Relaxed structures from a DFT study of cleavage through a sheet of S on Mo sites in the (110) plane of Mo (Im-3m); 3.56 S per nm² or 1 per 4 primitive cells of the plane, neutral cell, cut between atomic planes 2.23 Å apart

They can include metastable forms, forms that only their symmetry keeps from distorting, and reference structures, such as a clean host or a free molecule. Many lattices were held, and may come from another functional. Learned potentials proposed many of the starting structures, and made any amorphous part.

A slab (27 Mo and 1 S atoms), relaxed in r2SCAN with the first 4 atoms held:
28
Lattice="5.4584 0 0 -1.8195 5.1462 0 0 0 25.9" pbc="T T F"
Mo 0 0 12.935
Mo 2.729 0 12.935
Mo -0.91 2.573 12.935
Mo 1.819 2.573 12.935
Mo 0.905 1.28 6.34
Mo 3.639 1.285 6.319
Mo -0.002 3.86 6.319
Mo 2.724 3.853 6.336
Mo 1.817 2.571 8.441
Mo 3.638 5.145 8.44
Mo 4.544 2.573 8.459
Mo 0.91 5.142 8.459
Mo 0.906 1.282 10.704
Mo 3.638 1.284 10.685
Mo -0.002 3.858 10.685
Mo 2.725 3.855 10.714
Mo 3.643 1.288 15.141
Mo -0.001 3.864 15.141
Mo 0.909 1.286 15.205
Mo 2.722 3.85 15.162
Mo 0.031 0.045 17.381
Mo 1.852 2.62 17.39
Mo 4.515 2.593 17.429
Mo 0.939 5.122 17.429
Mo 3.609 1.151 19.468
Mo 0.967 1.368 19.484
Mo -0.119 3.787 19.468
S 3.399 4.808 20.669

A periodic cell of the crystal with a sheet of the guest (Mo27S), relaxed in r2SCAN with its height free:
{"group": "C2/m", "cell": {"a": 6.303, "b": 8.913, "c": 15.556, "beta": 95.81}, "sites": [["Mo", "2b", 0, 0.5, 0], ["Mo", "4e", 0.25, 0.25, 0], ["Mo", "4i", 0.0708, 0.5, 0.2827], ["Mo", "4i", 0.0712, 0, 0.2837], ["Mo", "4i", 0.1425, 0, 0.5711], ["Mo", "4i", 0.1427, 0.5, 0.5717], ["Mo", "4i", 0.2098, 0, 0.8601], ["Mo", "4i", 0.2187, 0.5, 0.86], ["Mo", "8j", 0.0359, 0.2531, 0.1425], ["Mo", "8j", 0.107, 0.2509, 0.4272], ["Mo", "8j", 0.1789, 0.2498, 0.7151], ["S", "2a", 0, 0, 0]]}

A periodic cell of the crystal with a sheet of the guest (27 Mo and 1 S atoms), relaxed in r2SCAN with its height free:
28
Lattice="5.4584 0 0 -1.8195 5.1462 0 -0.9097 -1.2866 15.5052" pbc="T T T"
Mo 2.73 3.844 1.04
Mo 0.884 1.226 1.072
Mo 3.605 1.259 1.136
Mo 0.007 3.8 1.081
Mo -0.01 -0.052 3.292
Mo 2.715 -0.055 3.31
Mo -0.932 2.529 3.31
Mo 1.802 2.523 3.272
Mo 0.896 1.24 5.527
Mo 3.619 1.245 5.512
Mo -0.006 3.808 5.514
Mo 2.718 3.814 5.541
Mo -0.015 -0.05 7.741
Mo 1.806 2.526 7.748
Mo 2.705 -0.043 7.766
Mo -0.915 2.518 7.765
Mo 0.892 1.237 10.009
Mo 3.62 1.241 9.969
Mo -0.018 3.807 9.968
Mo 2.718 3.806 9.985
Mo 2.696 -0.031 12.142
Mo -0.032 -0.068 12.209
Mo -0.906 2.513 12.197
Mo 1.813 2.549 12.234
S 4.134 -1.135 14.401
Mo 0.938 1.205 14.39
Mo 3.627 1.202 14.391
Mo -0.046 3.809 14.393
